Relaxed crystal structures

Be2SeS (P-4m2), relaxed in r2SCAN:
{"group": "P-4m2", "cell": {"a": 3.553, "c": 5.017}, "sites": [["Be", "2g", 0, 0.5, 0.2366], ["S", "1a", 0, 0, 0], ["Se", "1c", 0.5, 0.5, 0.5]]}

Be5SeS4 (I-4m2), relaxed in r2SCAN:
{"group": "I-4m2", "cell": {"a": 3.49, "c": 24.65}, "sites": [["Se", "2a", 0, 0, 0], ["S", "4e", 0, 0, 0.3969], ["S", "4e", 0, 0, 0.2011], ["Be", "4f", 0, 0.5, 0.0544], ["Be", "4f", 0, 0.5, 0.8479], ["Be", "2c", 0, 0.5, 0.25]]}

Be2BAsSeS (P3m1), relaxed in r2SCAN:
{"group": "P3m1", "cell": {"a": 3.477, "c": 8.654}, "sites": [["B", "1a", 0, 0, 0], ["As", "1b", "1/3", "2/3", 0.0803], ["Be", "1b", "1/3", "2/3", 0.3394], ["Se", "1c", "2/3", "1/3", 0.436], ["Be", "1c", "2/3", "1/3", 0.6912], ["S", "1a", 0, 0, 0.7724]]}

Be8BAsSe2S6 (P3m1), relaxed in r2SCAN:
{"group": "P3m1", "cell": {"a": 3.481, "c": 25.714}, "sites": [["B", "1a", 0, 0, 0.0007], ["As", "1b", "1/3", "2/3", 0.0276], ["Be", "1b", "1/3", "2/3", 0.1153], ["Se", "1c", "2/3", "1/3", 0.1471], ["Be", "1c", "2/3", "1/3", 0.2334], ["Se", "1a", 0, 0, 0.2653], ["Be", "1a", 0, 0, 0.3518], ["S", "1b", "1/3", "2/3", 0.3788], ["Be", "1b", "1/3", "2/3", 0.4605], ["S", "1c", "2/3", "1/3", 0.4879], ["Be", "1c", "2/3", "1/3", 0.5696], ["S", "1a", 0, 0, 0.5969], ["Be", "1a", 0, 0, 0.6786], ["S", "1b", "1/3", "2/3", 0.7059], ["Be", "1b", "1/3", "2/3", 0.7876], ["S", "1c", "2/3", "1/3", 0.8149], ["Be", "1c", "2/3", "1/3", 0.8966], ["S", "1a", 0, 0, 0.9235]]}

Be2SeS (P-42c), relaxed in r2SCAN:
{"group": "P-42c", "cell": {"a": 5.023, "c": 10.034}, "sites": [["Be", "8n", 0.2477, 0.2657, 0.125], ["Se", "2e", 0, 0, 0], ["Se", "2b", 0.5, 0, 0.25], ["S", "2f", 0.5, 0.5, 0], ["S", "2d", 0, 0.5, 0.25]]}

Be2SeS (Pna21), relaxed in r2SCAN:
{"group": "Pna2_1", "cell": {"a": 6.131, "b": 7.081, "c": 5.838}, "sites": [["Se", "4a", 0.0859, 0.1244, 0], ["S", "4a", 0.08, 0.6255, -0.0004], ["Be", "4a", 0.0924, 0.1336, 0.3832], ["Be", "4a", 0.075, 0.6164, 0.3641]]}
